Relaxed crystal structures

Sr2AlSbO6 (Fm-3m), relaxed in r2SCANh:
{"group": "Fm-3m", "cell": {"a": 7.749}, "sites": [["Sr", "8c", 0.25, 0.25, 0.25], ["Al", "4a", 0, 0, 0], ["Sb", "4b", 0.5, 0.5, 0.5], ["O", "24e", 0.2467, 0, 0]]}

Sr2YSbO6 (Fm-3m), relaxed in r2SCANh:
{"group": "Fm-3m", "cell": {"a": 8.286}, "sites": [["Sr", "8c", 0.25, 0.25, 0.25], ["Y", "4a", 0, 0, 0], ["Sb", "4b", 0.5, 0.5, 0.5], ["O", "24e", 0.2635, 0, 0]]}

Sr2LuSbO6 (Fm-3m), relaxed in r2SCANh:
{"group": "Fm-3m", "cell": {"a": 8.214}, "sites": [["Sr", "8c", 0.25, 0.25, 0.25], ["Lu", "4a", 0, 0, 0], ["Sb", "4b", 0.5, 0.5, 0.5], ["O", "24e", 0.2615, 0, 0]]}

Sr2LuTaO6 (Fm-3m), relaxed in r2SCANh:
{"group": "Fm-3m", "cell": {"a": 8.251}, "sites": [["Sr", "8c", 0.25, 0.25, 0.25], ["Lu", "4a", 0, 0, 0], ["Ta", "4b", 0.5, 0.5, 0.5], ["O", "24e", 0.2611, 0, 0]]}

Sr2LuTaO6 (I4/m), relaxed in r2SCANh:
{"group": "I4/m", "cell": {"a": 5.746, "c": 8.317}, "sites": [["Sr", "4d", 0, 0.5, 0.25], ["Lu", "2a", 0, 0, 0], ["Ta", "2b", 0, 0, 0.5], ["O", "4e", 0, 0, 0.2614], ["O", "8h", 0.3207, 0.205, 0]]}

Sr2LuSbO6 (I4/m), relaxed in r2SCANh:
{"group": "I4/m", "cell": {"a": 5.743, "c": 8.279}, "sites": [["Sr", "4d", 0, 0.5, 0.25], ["Lu", "2a", 0, 0, 0], ["Sb", "2b", 0, 0, 0.5], ["O", "4e", 0, 0, 0.2615], ["O", "8h", 0.3162, 0.2095, 0]]}

Sr2CaTeO6 (Fm-3m), relaxed in r2SCANh:
{"group": "Fm-3m", "cell": {"a": 8.23}, "sites": [["Sr", "8c", 0.25, 0.25, 0.25], ["Ca", "4a", 0, 0, 0], ["Te", "4b", 0.5, 0.5, 0.5], ["O", "24e", 0.2688, 0, 0]]}

Sr2HfZrO6 (Fm-3m), relaxed in r2SCANh:
{"group": "Fm-3m", "cell": {"a": 8.25}, "sites": [["Sr", "8c", 0.25, 0.25, 0.25], ["Zr", "4a", 0, 0, 0], ["Hf", "4b", 0.5, 0.5, 0.5], ["O", "24e", 0.2508, 0, 0]]}

Sr2BiScO6 (Fm-3m), relaxed in r2SCANh:
{"group": "Fm-3m", "cell": {"a": 8.217}, "sites": [["Sr", "8c", 0.25, 0.25, 0.25], ["Sc", "4a", 0, 0, 0], ["Bi", "4b", 0.5, 0.5, 0.5], ["O", "24e", 0.2503, 0, 0]]}

Sr2LaAsO6 (Fm-3m), relaxed in r2SCANh:
{"group": "Fm-3m", "cell": {"a": 8.263}, "sites": [["Sr", "8c", 0.25, 0.25, 0.25], ["La", "4a", 0, 0, 0], ["As", "4b", 0.5, 0.5, 0.5], ["O", "24e", 0.2789, 0, 0]]}

SrPb2TeO6 (Fm-3m), relaxed in r2SCANh:
{"group": "Fm-3m", "cell": {"a": 8.473}, "sites": [["Pb", "8c", 0.25, 0.25, 0.25], ["Sr", "4a", 0, 0, 0], ["Te", "4b", 0.5, 0.5, 0.5], ["O", "24e", 0.2753, 0, 0]]}

Sr2CaWO6 (Fm-3m), relaxed in r2SCANh:
{"group": "Fm-3m", "cell": {"a": 8.245}, "sites": [["Sr", "8c", 0.25, 0.25, 0.25], ["Ca", "4a", 0, 0, 0], ["W", "4b", 0.5, 0.5, 0.5], ["O", "24e", 0.269, 0, 0]]}
